Relaxed surfaces of ThY7N8 (P4/mmm)

Miller indices refer to the conventional cell with roughly a = 7.0 Å, c = 4.9 Å. A slab's termination, or an adsorbate's site, needn't be the most stable one. Unless it was free, the lattice is the bulk crystal's, which may come from another functional.

A (110) slab with N4ThY3 beyond the crystal's formula (N20Th3Y17), relaxed in r2SCAN:
40
Lattice="4.9329 0 0 0 9.8754 0 0 0 25.4954" pbc="T T F"
Th 0 0 7.751
N 2.466 0 7.888
N 0 2.449 7.905
Y 0 4.938 7.925
N 2.466 4.938 7.932
N 0 7.427 7.905
Y 2.466 2.548 7.957
Y 2.466 7.328 7.957
N 0 0 10.158
N 0 4.938 10.244
Y 2.466 0 10.302
Y 0 2.449 10.297
N 2.466 2.466 10.253
Y 2.466 4.938 10.292
Y 0 7.427 10.297
N 2.466 7.41 10.253
Y 0 0 12.748
N 2.466 0 12.748
N 0 2.442 12.748
Y 2.466 2.408 12.748
Th 0 4.938 12.748
N 2.466 4.938 12.748
N 0 7.434 12.748
Y 2.466 7.468 12.748
Y 2.466 0 15.194
Y 0 2.449 15.199
N 2.466 2.466 15.242
Y 2.466 4.938 15.204
Y 0 7.427 15.199
N 2.466 7.41 15.242
N 0 0 15.338
N 0 4.938 15.252
Y 2.466 2.548 17.539
Y 2.466 7.328 17.539
N 2.466 0 17.607
N 0 2.449 17.59
Y 0 4.938 17.57
N 2.466 4.938 17.564
N 0 7.427 17.59
Th 0 0 17.745
